Relaxed structures from a DFT study of interstitial Cu at the 90° Shockley partial in Si (Fd-3m)

They can include metastable forms and reference structures, such as a clean host or a free molecule. Learned potentials proposed many of the starting structures, and made any amorphous part.

The defect in the dipole's cell (CuSi576, charge -1), relaxed in r2SCAN:
577
Lattice="18.8602 -18.9094 0.0129 21.0645 18.9094 -0.0214 0 0 15.3992" pbc="T T T"
Si 19.64 -16.15 0.019
Si 21.829 -15.349 0.019
Si 15.07 -12.993 0.014
Si 21.737 -12.992 0.014
Si 17.29 -12.203 0.016
Si 23.922 -12.163 0.012
Si 10.56 -9.843 0.016
Si 17.256 -9.84 0.012
Si 23.893 -9.822 0.008
Si 19.48 -9.057 0.011
Si 19.508 -6.699 0.011
Si 26.114 -6.701 0
Si 8.265 -5.878 0.01
Si 15.07 -5.893 0.005
Si 21.731 -5.91 0.008
Si 28.327 -5.936 0.021
Si 21.835 -3.555 0.009
Si 28.351 -3.59 0.029
Si 15.171 -3.531 0.005
Si 3.681 -2.756 0.02
Si 17.439 -2.757 0.005
Si 24.06 -2.759 0.001
Si 17.749 -0.412 0.013
Si 1.083 0.396 0.031
Si 19.981 0.397 -0.006
Si 20.274 2.744 0.006
Si 34.01 2.714 0.02
Si 7.345 2.791 0.001
Si 13.756 2.891 0.017
Si 22.521 3.543 0.006
Si 29.273 3.531 0.049
Si 15.967 3.599 0.007
Si 36.223 3.552 0.004
Si 16.025 5.936 0.009
Si 22.632 5.901 0.004
Si 29.391 5.913 0.018
Si 18.237 6.706 0.003
Si 24.871 6.684 0.006
Si 31.64 6.676 -0.001
Si 11.643 9.061 -0.01
Si 18.254 9.052 0.005
Si 24.901 9.05 0.003
Si 13.85 9.822 0.024
Si 20.462 9.847 -0.001
Si 27.134 9.836 0.013
Si 20.424 12.203 -0.003
Si 27.11 12.211 0.001
Si 16.021 12.931 -0.009
Si 22.633 12.995 -0.005
Si 22.537 15.354 -0.007
Si 18.102 16.132 -0.009
Si 30.572 -2.887 0.143
Si 3.35 -0.397 0.081
Si 7.635 0.429 0.072
Cu 30.047 1.313 0.072
Si 13.823 12.155 0.055
Si 13.359 0.609 0.263
Si 31.154 -0.683 0.709
Si 11.145 0.616 1.255
Si 33.355 -0.608 1.681
Si 11.725 -3.424 1.806
Si 10.587 2.867 1.759
Si 16.321 -16.146 1.943
Si 18.523 -15.346 1.944
Si 18.42 -12.99 1.939
Si 25.025 -12.959 1.923
Si 13.907 -12.239 1.939
Si 20.627 -12.201 1.937
Si 13.898 -9.851 1.93
Si 20.589 -9.847 1.933
Si 27.184 -9.819 1.907
Si 16.133 -9.057 1.939
Si 29.403 -9.095 1.926
Si 9.434 -9.033 1.943
Si 22.797 -9.048 1.934
Si 29.392 -6.775 1.933
Si 16.166 -6.684 1.941
Si 22.819 -6.7 1.932
Si 9.44 -6.632 1.931
Si 18.408 -5.907 1.937
Si 25.032 -5.918 1.925
Si 11.689 -5.821 1.869
Si 25.111 -3.57 1.926
Si 4.837 -3.532 1.949
Si 18.514 -3.547 1.94
Si 33.743 -2.904 1.93
Si 20.758 -2.752 1.929
Si 14.059 -2.702 1.908
Si 21.048 -0.402 1.911
Si 27.587 -0.446 1.892
Si 23.308 0.387 1.862
Si 37.711 0.403 1.919
Si 23.62 2.731 1.921
Si 4.078 2.761 1.934
Si 16.982 2.751 1.937
Si 32.753 3.421 1.94
Si 19.207 3.543 1.933
Si 25.903 3.499 1.918
Si 6.23 3.608 1.905
Si 12.722 3.727 1.921
Si 32.737 5.828 1.925
Si 19.31 5.897 1.929
Si 25.997 5.872 1.919
Si 12.742 6.035 1.93
Si 14.958 6.735 1.934
Si 21.534 6.696 1.927
Si 8.344 6.767 1.862
Si 28.271 9.039 1.938
Si 14.957 9.063 1.945
Si 21.564 9.056 1.926
Si 17.158 9.842 1.93
Si 23.787 9.848 1.925
Si 17.119 12.185 1.93
Si 23.76 12.213 1.924
Si 19.31 12.987 1.923
Si 25.983 13.012 1.927
Si 19.21 15.338 1.916
Si 21.396 16.143 1.917
Si 21.082 18.502 1.928
Si 31.587 -6.015 2.018
Si 27.323 -2.797 1.958
Si 7.062 -2.704 1.957
Si 14.542 -0.376 2.009
Si 4.481 0.415 2.002
Si 16.758 0.397 1.961
Si 30.417 2.689 2.049
Si 28.25 6.645 1.967
Si 31.564 -3.688 2.087
Si 6.796 -0.338 2.107
Si 29.785 0.309 2.343
Si 11.245 -0.341 3.463
Si 34.254 0.342 3.695
Si 9.475 3.683 3.694
Si 26.085 -9.07 3.839
Si 12.777 -9.027 3.846
Si 26.082 -6.742 3.85
Si 12.794 -6.63 3.824
Si 24.055 -2.764 3.846
Si 10.665 -2.647 3.753
Si 24.281 -0.414 3.821
Si 36.566 -0.417 3.788
Si 1.103 0.404 3.849
Si 26.49 0.367 3.781
Si 33.989 2.71 3.837
Si 13.698 2.781 3.827
Si 22.529 3.54 3.846
Si 36.213 3.534 3.839
Si 22.64 5.902 3.846
Si 9.454 6.008 3.764
Si 24.885 6.688 3.842
Si 24.918 9.062 3.845
Si 20.416 12.193 3.848
Si 27.152 12.258 3.847
Si 22.623 12.986 3.846
Si 22.52 15.342 3.842
Si 18.104 16.144 3.839
Si 19.646 -16.147 3.87
Si 21.833 -15.343 3.871
Si 15.064 -13.008 3.86
Si 21.733 -12.993 3.863
Si 17.287 -12.214 3.862
Si 23.926 -12.195 3.858
Si 10.551 -9.864 3.863
Si 23.885 -9.852 3.855
Si 17.258 -9.85 3.859
Si 19.481 -9.064 3.858
Si 19.511 -6.705 3.856
Si 28.297 -6.038 3.854
Si 15.052 -5.871 3.863
Si 21.733 -5.909 3.855
Si 8.327 -5.799 3.864
Si 28.312 -3.73 3.863
Si 21.833 -3.556 3.85
Si 34.813 -3.615 3.883
Si 15.128 -3.496 3.869
Si 8.316 -3.385 3.854
Si 3.656 -2.765 3.864
Si 17.417 -2.747 3.866
Si 3.336 -0.405 3.872
Si 17.731 -0.401 3.922
Si 13.442 0.423 3.9
Si 19.998 0.393 3.87
Si 20.284 2.744 3.855
Si 26.973 2.69 3.871
Si 7.301 2.893 3.857
Si 15.916 3.549 3.857
Si 29.366 5.82 3.908
Si 16.004 5.902 3.858
Si 31.61 6.644 3.856
Si 18.22 6.684 3.852
Si 11.647 6.771 3.851
Si 18.244 9.034 3.851
Si 11.638 9.092 3.858
Si 13.857 9.814 3.877
Si 20.452 9.836 3.851
Si 27.155 9.866 3.855
Si 13.837 12.137 3.909
Si 16.017 12.952 3.863
Si 30.448 -2.867 4.021
Si 29.298 3.419 3.983
Si 7.71 0.603 4.124
Si 29.887 -0.624 4.57
Si 9.915 0.607 5.123
Si 27.669 -0.611 5.533
Si 10.453 2.852 5.627
Si 11.715 -3.433 5.739
Si 33.41 -0.434 5.722
Si 37.695 0.395 5.71
Si 8.359 6.747 5.714
Si 21.101 18.509 5.745
Si 16.299 -16.155 5.79
Si 18.508 -15.357 5.794
Si 18.411 -12.999 5.791
Si 25.024 -12.945 5.796
Si 13.936 -12.207 5.784
Si 20.621 -12.209 5.789
Si 20.582 -9.854 5.786
Si 13.91 -9.832 5.77
Si 27.191 -9.829 5.759
Si 16.144 -9.051 5.782
Si 22.79 -9.061 5.78
Si 29.397 -9.066 5.794
Si 9.433 -9.042 5.789
Si 16.174 -6.685 5.778
Si 22.806 -6.715 5.781
Si 29.388 -6.743 5.802
Si 9.438 -6.642 5.785
Si 31.594 -6.002 5.841
Si 18.416 -5.911 5.781
Si 25.016 -5.943 5.775
Si 11.683 -5.829 5.763
Si 18.524 -3.554 5.779
Si 25.071 -3.608 5.777
Si 4.821 -3.549 5.78
Si 27.281 -2.896 5.769
Si 20.768 -2.756 5.778
Si 33.695 -2.797 5.785
Si 7.031 -2.707 5.771
Si 14.021 -2.696 5.818
Si 21.061 -0.41 5.789
Si 4.322 0.409 5.822
Si 16.598 0.404 5.845
Si 23.294 0.402 5.767
Si 16.968 2.745 5.785
Si 23.607 2.748 5.777
Si 4.082 2.773 5.783
Si 19.203 3.535 5.776
Si 25.874 3.531 5.778
Si 32.85 3.51 5.789
Si 6.24 3.63 5.8
Si 12.669 3.581 5.754
Si 12.71 5.927 5.762
Si 19.308 5.894 5.776
Si 25.982 5.895 5.776
Si 32.781 5.883 5.776
Si 14.924 6.691 5.783
Si 21.535 6.687 5.772
Si 28.234 6.667 5.803
Si 14.94 9.031 5.797
Si 21.563 9.048 5.773
Si 28.266 9.052 5.783
Si 17.149 9.812 5.776
Si 23.787 9.836 5.771
Si 17.121 12.155 5.773
Si 23.755 12.2 5.768
Si 19.306 12.985 5.771
Si 25.975 12.997 5.77
Si 19.213 15.343 5.767
Si 21.402 16.146 5.767
Si 31.566 -3.677 5.892
Si 6.532 -0.372 5.884
Si 14.277 -0.336 5.946
Si 30.628 2.675 5.885
Si 31.228 0.37 6.187
Si 9.821 -0.371 7.31
Si 26.749 0.338 7.541
Si 10.414 -2.679 7.596
Si 24.435 -0.412 7.638
Si 34.51 0.37 7.611
Si 9.471 3.675 7.587
Si 9.445 5.998 7.641
Si 19.642 -16.15 7.719
Si 21.831 -15.348 7.719
Si 15.068 -12.997 7.715
Si 21.738 -12.991 7.714
Si 17.289 -12.204 7.717
Si 23.923 -12.162 7.712
Si 10.551 -9.861 7.716
Si 17.256 -9.84 7.712
Si 23.894 -9.82 7.708
Si 12.783 -9.05 7.698
Si 19.481 -9.055 7.711
Si 26.102 -9.038 7.685
Si 12.814 -6.666 7.675
Si 19.51 -6.696 7.711
Si 26.117 -6.698 7.7
Si 8.264 -5.879 7.709
Si 15.067 -5.897 7.705
Si 21.735 -5.905 7.708
Si 28.33 -5.931 7.722
Si 28.368 -3.585 7.73
Si 34.803 -3.636 7.685
Si 8.19 -3.506 7.698
Si 15.169 -3.533 7.705
Si 21.838 -3.548 7.708
Si 3.681 -2.755 7.719
Si 17.439 -2.759 7.704
Si 24.069 -2.753 7.7
Si 17.747 -0.411 7.713
Si 36.72 -0.412 7.666
Si 1.083 0.397 7.731
Si 19.981 0.395 7.695
Si 20.273 2.743 7.705
Si 27.019 2.695 7.665
Si 34.008 2.705 7.717
Si 7.345 2.792 7.701
Si 13.755 2.892 7.716
Si 29.323 3.438 7.74
Si 22.52 3.543 7.703
Si 36.219 3.548 7.706
Si 15.966 3.6 7.707
Si 29.364 5.834 7.717
Si 16.026 5.936 7.708
Si 22.63 5.901 7.702
Si 31.608 6.648 7.699
Si 11.651 6.738 7.682
Si 18.237 6.705 7.702
Si 24.871 6.681 7.704
Si 24.901 9.048 7.701
Si 11.643 9.061 7.69
Si 18.254 9.052 7.704
Si 13.85 9.821 7.722
Si 20.462 9.847 7.698
Si 27.135 9.832 7.71
Si 20.424 12.203 7.696
Si 27.109 12.208 7.699
Si 16.018 12.938 7.688
Si 22.633 12.995 7.695
Si 22.537 15.354 7.693
Si 18.1 16.132 7.689
Si 3.35 -0.397 7.781
Si 7.635 0.429 7.772
Si 13.824 12.154 7.753
Si 30.584 -2.856 7.853
Si 13.36 0.609 7.962
Si 31.128 -0.614 8.364
Si 11.145 0.616 8.954
Si 33.33 -0.609 9.37
Si 11.724 -3.424 9.505
Si 10.587 2.867 9.459
Si 16.321 -16.147 9.642
Si 18.523 -15.346 9.644
Si 18.421 -12.99 9.638
Si 25.025 -12.96 9.623
Si 13.894 -12.253 9.637
Si 20.628 -12.199 9.636
Si 13.891 -9.861 9.63
Si 20.592 -9.844 9.633
Si 27.184 -9.82 9.606
Si 16.128 -9.063 9.639
Si 29.402 -9.097 9.626
Si 9.433 -9.037 9.642
Si 22.8 -9.043 9.634
Si 29.392 -6.776 9.632
Si 16.163 -6.688 9.641
Si 22.823 -6.694 9.632
Si 9.439 -6.634 9.63
Si 18.407 -5.91 9.637
Si 25.037 -5.91 9.625
Si 11.688 -5.822 9.569
Si 25.121 -3.558 9.627
Si 4.836 -3.532 9.648
Si 18.513 -3.548 9.64
Si 33.741 -2.9 9.628
Si 20.759 -2.754 9.631
Si 14.059 -2.703 9.609
Si 21.047 -0.404 9.615
Si 27.585 -0.426 9.582
Si 23.312 0.391 9.566
Si 37.71 0.402 9.615
Si 23.625 2.738 9.618
Si 4.078 2.761 9.634
Si 16.981 2.751 9.637
Si 32.724 3.388 9.633
Si 19.208 3.542 9.633
Si 25.911 3.497 9.613
Si 6.23 3.608 9.605
Si 12.722 3.727 9.621
Si 32.72 5.804 9.621
Si 19.31 5.897 9.629
Si 25.995 5.871 9.62
Si 12.742 6.035 9.63
Si 14.958 6.735 9.633
Si 21.534 6.695 9.628
Si 8.344 6.767 9.562
Si 28.271 9.035 9.635
Si 14.957 9.063 9.643
Si 21.564 9.055 9.626
Si 17.158 9.843 9.628
Si 23.788 9.847 9.624
Si 17.118 12.186 9.625
Si 23.76 12.212 9.623
Si 19.31 12.986 9.622
Si 25.983 13.011 9.624
Si 19.21 15.337 9.614
Si 21.396 16.142 9.616
Si 21.082 18.501 9.626
Si 31.588 -6.02 9.715
Si 27.338 -2.784 9.656
Si 7.061 -2.704 9.656
Si 14.541 -0.377 9.709
Si 4.481 0.414 9.701
Si 16.758 0.397 9.662
Si 30.374 2.65 9.726
Si 28.251 6.639 9.654
Si 31.568 -3.697 9.778
Si 6.795 -0.338 9.807
Si 29.781 0.346 9.997
Si 11.244 -0.341 11.163
Si 34.256 0.338 11.378
Si 9.475 3.682 11.394
Si 26.085 -9.07 11.538
Si 12.777 -9.027 11.546
Si 26.081 -6.742 11.549
Si 12.795 -6.63 11.524
Si 24.057 -2.762 11.548
Si 10.665 -2.646 11.453
Si 24.285 -0.412 11.526
Si 36.568 -0.419 11.485
Si 1.102 0.404 11.547
Si 26.496 0.372 11.481
Si 33.982 2.703 11.529
Si 13.698 2.781 11.527
Si 22.532 3.539 11.546
Si 36.207 3.531 11.535
Si 22.641 5.902 11.549
Si 9.454 6.007 11.463
Si 24.885 6.688 11.544
Si 18.244 9.035 11.55
Si 24.917 9.062 11.545
Si 20.416 12.193 11.548
Si 27.151 12.258 11.545
Si 22.623 12.985 11.546
Si 22.519 15.342 11.54
Si 18.106 16.143 11.538
Si 19.647 -16.147 11.569
Si 21.833 -15.343 11.57
Si 15.062 -13.012 11.557
Si 21.733 -12.993 11.562
Si 17.285 -12.216 11.56
Si 23.926 -12.195 11.557
Si 10.552 -9.864 11.563
Si 17.257 -9.851 11.558
Si 23.885 -9.852 11.555
Si 19.481 -9.064 11.558
Si 19.512 -6.706 11.557
Si 28.296 -6.04 11.553
Si 15.052 -5.87 11.563
Si 21.733 -5.908 11.556
Si 8.327 -5.799 11.563
Si 28.313 -3.731 11.562
Si 21.834 -3.556 11.553
Si 34.816 -3.619 11.575
Si 15.129 -3.496 11.57
Si 8.316 -3.385 11.554
Si 3.656 -2.765 11.564
Si 17.418 -2.746 11.567
Si 3.336 -0.405 11.571
Si 17.733 -0.399 11.623
Si 13.442 0.423 11.6
Si 20.001 0.393 11.575
Si 20.286 2.743 11.556
Si 26.969 2.697 11.576
Si 7.3 2.893 11.556
Si 15.916 3.55 11.557
Si 29.363 5.838 11.607
Si 16.003 5.902 11.558
Si 31.61 6.643 11.552
Si 18.22 6.684 11.552
Si 11.647 6.77 11.551
Si 11.638 9.091 11.558
Si 13.858 9.811 11.576
Si 20.452 9.836 11.551
Si 27.154 9.867 11.551
Si 13.839 12.134 11.606
Si 16.019 12.948 11.56
Si 30.455 -2.883 11.707
Si 29.289 3.442 11.657
Si 7.71 0.603 11.823
Si 29.879 -0.636 12.182
Si 9.915 0.607 12.823
Si 27.69 -0.599 13.228
Si 10.453 2.851 13.327
Si 11.716 -3.432 13.438
Si 33.463 -0.452 13.426
Si 37.694 0.395 13.407
Si 8.359 6.747 13.413
Si 21.101 18.509 13.444
Si 16.297 -16.155 13.486
Si 18.506 -15.357 13.492
Si 18.411 -12.999 13.489
Si 25.024 -12.945 13.495
Si 13.94 -12.206 13.482
Si 20.62 -12.209 13.488
Si 20.582 -9.854 13.486
Si 13.912 -9.83 13.47
Si 27.191 -9.829 13.459
Si 22.79 -9.061 13.479
Si 29.398 -9.066 13.493
Si 9.434 -9.038 13.488
Si 16.145 -9.05 13.481
Si 16.176 -6.684 13.478
Si 22.806 -6.715 13.482
Si 29.389 -6.743 13.5
Si 9.44 -6.639 13.484
Si 31.597 -6.006 13.539
Si 18.416 -5.91 13.481
Si 25.016 -5.941 13.475
Si 11.685 -5.827 13.462
Si 18.525 -3.554 13.479
Si 25.071 -3.605 13.479
Si 4.821 -3.549 13.48
Si 27.28 -2.886 13.465
Si 20.769 -2.756 13.48
Si 33.706 -2.815 13.485
Si 7.031 -2.707 13.47
Si 14.022 -2.695 13.518
Si 21.069 -0.409 13.494
Si 4.321 0.408 13.522
Si 16.6 0.405 13.545
Si 23.3 0.397 13.477
Si 16.97 2.746 13.484
Si 23.605 2.743 13.481
Si 30.619 2.705 13.537
Si 4.082 2.772 13.483
Si 19.204 3.537 13.477
Si 25.868 3.536 13.479
Si 32.855 3.509 13.489
Si 6.239 3.63 13.5
Si 12.669 3.581 13.454
Si 12.71 5.926 13.462
Si 19.308 5.895 13.476
Si 25.984 5.899 13.481
Si 32.786 5.886 13.471
Si 14.924 6.691 13.484
Si 21.535 6.687 13.474
Si 28.232 6.685 13.496
Si 14.94 9.031 13.498
Si 21.563 9.048 13.473
Si 28.264 9.064 13.484
Si 17.149 9.811 13.476
Si 23.788 9.836 13.472
Si 17.122 12.153 13.472
Si 23.755 12.201 13.468
Si 19.306 12.985 13.471
Si 25.976 12.997 13.469
Si 19.214 15.343 13.466
Si 21.402 16.146 13.467
Si 31.571 -3.683 13.583
Si 6.531 -0.372 13.583
Si 14.278 -0.336 13.646
Si 31.266 0.339 13.755
Si 9.821 -0.371 15.01
Si 26.777 0.343 15.244
Si 10.415 -2.678 15.296
Si 24.447 -0.427 15.345
Si 34.518 0.38 15.321
Si 9.471 3.675 15.287
Si 9.445 5.998 15.34
Si 12.791 -9.039 15.397
Si 26.101 -9.041 15.384
Si 12.819 -6.659 15.374
Si 34.808 -3.644 15.389
Si 8.191 -3.505 15.398
Si 36.726 -0.411 15.368
Si 27.009 2.708 15.371
Si 11.651 6.738 15.382
